Relaxed structures from a DFT study of a free-standing 1.15 nm thick (111) film of Al (Fm-3m); 5 atomic layers, with 7.3 O atoms/nm² adsorbed in an ordered layer on the top face

They can include metastable forms, forms that only their symmetry keeps from distorting, and reference structures, such as a clean host or a free molecule. Many lattices were held, and may come from another functional.

A film (10 Al and 1 O atoms), relaxed in PBEsol:
11
Lattice="4.2303 2.4424 0 -1.4101 2.4424 0 0 0 24.2" pbc="T T F"
Al 2.943 3.327 7.429
Al 1.528 0.882 7.453
Al 0.12 0.069 9.815
Al 1.545 2.52 9.829
Al 0.136 1.707 12.175
Al 2.962 1.71 12.177
Al 1.602 0.925 14.509
Al 2.979 3.348 14.513
Al 0.137 0.079 16.773
Al 1.451 2.466 17.012
O 2.981 1.721 17.685

A film (10 Al and 1 O atoms), relaxed in r2SCAN:
11
Lattice="4.2303 2.4424 0 -1.4101 2.4424 0 0 0 24.2" pbc="T T F"
Al 1.54 0.889 7.521
Al 2.943 3.327 7.494
Al 0.12 0.069 9.848
Al 1.544 2.519 9.859
Al 0.135 1.706 12.181
Al 2.963 1.71 12.174
Al 1.597 0.922 14.484
Al 2.977 3.347 14.477
Al 0.135 0.078 16.736
Al 1.452 2.466 16.972
O 2.978 1.719 17.625

A film (10 Al and 1 O atoms), relaxed in PBEsol:
11
Lattice="4.2303 2.4424 0 -1.4101 2.4424 0 0 0 24.2" pbc="T T F"
Al 1.708 1.02 7.375
Al 3.111 3.458 7.359
Al 0.307 0.211 9.736
Al 1.718 2.654 9.751
Al 0.306 1.839 12.084
Al 3.135 1.844 12.095
Al 1.743 1.04 14.447
Al 3.19 3.503 14.446
Al 3.268 1.921 16.733
Al 0.548 1.978 16.986
O 0.423 0.278 17.648

A film (10 Al and 1 O atoms), relaxed in r2SCAN:
11
Lattice="4.2303 2.4424 0 -1.4101 2.4424 0 0 0 24.2" pbc="T T F"
Al 1.702 1.016 7.437
Al 3.124 3.466 7.423
Al 0.309 0.212 9.766
Al 1.721 2.655 9.786
Al 0.302 1.836 12.086
Al 3.136 1.844 12.1
Al 1.743 1.04 14.421
Al 3.183 3.499 14.415
Al 3.268 1.92 16.694
Al 0.545 1.976 16.945
O 0.424 0.278 17.588
